Relaxed structures from a DFT study of Ni at the (10-11)[1-210] symmetric tilt grain boundary in hcp Ru

They can include metastable forms and reference structures, such as a clean host or a free molecule. Learned potentials proposed many of the starting structures, and made any amorphous part.

A slab (NiRu140, net moment 1.4 μB), relaxed in r2SCAN with the first 20 atoms held:
141
Lattice="6.7603 -4.8633 0 6.7603 4.8633 0 0 0 39.89" pbc="T T F"
Ru 7.432 -4.081 17.035
Ru 3.376 0.782 17.035
Ru 6.08 0.782 17.035
Ru 8.784 0.782 17.035
Ru 11.488 0.782 17.035
Ru 6.08 -2.662 18.92
Ru 8.784 -2.662 18.92
Ru 2.024 -0.418 18.92
Ru 4.728 -0.418 18.92
Ru 7.432 -0.418 18.92
Ru 10.136 -0.418 18.92
Ru 12.84 -0.418 18.92
Ru 4.728 2.201 18.92
Ru 7.432 2.201 18.92
Ru 10.136 2.201 18.92
Ru 7.432 -4.086 20.806
Ru 3.376 0.777 20.806
Ru 6.08 0.777 20.806
Ru 8.784 0.777 20.806
Ru 11.488 0.777 20.806
Ru 2.023 -0.717 6.503
Ru 4.727 -0.717 6.503
Ru 7.431 -0.717 6.503
Ru 10.135 -0.717 6.503
Ru 6.079 4.146 6.503
Ru 4.726 -3.374 6.783
Ru 7.43 -3.374 6.783
Ru 3.374 1.489 6.783
Ru 6.078 1.489 6.783
Ru 8.782 1.489 6.783
Ru 3.374 -1.84 8.439
Ru 6.078 -1.839 8.439
Ru 8.782 -1.84 8.439
Ru 4.726 3.024 8.439
Ru 7.43 3.024 8.439
Ru 2.021 0.398 8.764
Ru 4.725 0.398 8.764
Ru 7.429 0.398 8.764
Ru 10.133 0.398 8.764
Ru 12.838 0.398 8.764
Ru 4.726 -2.984 10.515
Ru 7.43 -2.984 10.515
Ru 3.374 1.879 10.515
Ru 6.078 1.879 10.515
Ru 8.782 1.879 10.515
Ru 3.375 -0.74 10.854
Ru 6.079 -0.74 10.854
Ru 8.783 -0.74 10.854
Ru 11.487 -0.74 10.854
Ru 7.431 4.123 10.854
Ru 6.079 -4.108 12.553
Ru 2.023 0.755 12.553
Ru 4.727 0.755 12.553
Ru 7.431 0.755 12.553
Ru 10.135 0.755 12.553
Ru 4.727 -1.864 12.903
Ru 7.431 -1.864 12.903
Ru 10.135 -1.864 12.903
Ru 6.079 2.999 12.903
Ru 8.783 2.999 12.903
Ru 0.671 -0.38 14.626
Ru 3.375 -0.38 14.626
Ru 6.079 -0.38 14.626
Ru 8.783 -0.38 14.626
Ru 11.488 -0.38 14.626
Ru 6.08 -2.996 14.941
Ru 8.784 -2.996 14.941
Ru 4.728 1.867 14.941
Ru 7.432 1.867 14.941
Ru 10.136 1.867 14.941
Ru 4.727 -1.507 16.642
Ru 7.431 -1.507 16.642
Ru 10.135 -1.507 16.642
Ru 6.079 3.356 16.642
Ru 8.783 3.356 16.642
Ru 4.728 -1.509 21.198
Ru 7.432 -1.509 21.198
Ru 10.136 -1.509 21.198
Ru 6.08 3.354 21.198
Ru 8.784 3.354 21.198
Ru 6.081 -3 22.897
Ru 8.785 -3 22.897
Ru 4.729 1.864 22.897
Ru 7.433 1.864 22.896
Ru 10.137 1.863 22.897
Ru 0.672 -0.383 23.218
Ru 3.376 -0.383 23.218
Ru 6.08 -0.383 23.218
Ru 8.785 -0.383 23.218
Ru 11.489 -0.383 23.218
Ru 4.728 -1.87 24.939
Ru 7.432 -1.871 24.938
Ru 10.137 -1.87 24.939
Ru 6.081 2.993 24.938
Ru 8.784 2.993 24.939
Ru 6.08 -4.113 25.283
Ru 2.024 0.75 25.283
Ru 4.728 0.75 25.284
Ru 7.432 0.749 25.283
Ru 10.136 0.75 25.284
Ru 3.376 -0.743 26.99
Ru 6.081 -0.742 26.992
Ru 8.784 -0.742 26.992
Ru 11.489 -0.743 26.99
Ru 7.433 4.121 26.989
Ru 4.728 -2.989 27.336
Ru 7.433 -2.986 27.336
Ru 3.377 1.875 27.337
Ru 6.081 1.875 27.335
Ru 8.784 1.875 27.335
Ru 2.022 0.381 29.041
Ru 4.731 0.379 29.035
Ru 7.433 0.382 29.04
Ru 10.135 0.379 29.035
Ru 12.843 0.381 29.041
Ru 3.373 -1.864 29.379
Ru 6.084 -1.865 29.387
Ru 8.781 -1.865 29.387
Ru 4.732 2.999 29.379
Ru 7.432 3.003 29.382
Ru 4.718 -3.352 31.111
Ru 7.432 -3.35 31.131
Ru 3.385 1.511 31.111
Ru 6.081 1.519 31.123
Ru 8.781 1.519 31.123
Ru 4.729 -0.719 31.449
Ru 10.136 -0.718 31.448
Ru 2.02 -0.718 31.456
Ru 7.432 -0.719 31.456
Ru 6.085 4.145 31.456
Ru 3.382 -2.252 33.106
Ru 6.061 -2.252 33.13
Ru 8.805 -2.252 33.13
Ru 4.723 2.612 33.104
Ru 7.433 2.599 33.112
Ru 0.673 0.406 33.402
Ru 3.385 0.412 33.384
Ru 6.031 0.401 33.435
Ru 8.835 0.401 33.435
Ru 11.481 0.412 33.384
Ni 7.432 -1.098 34.828
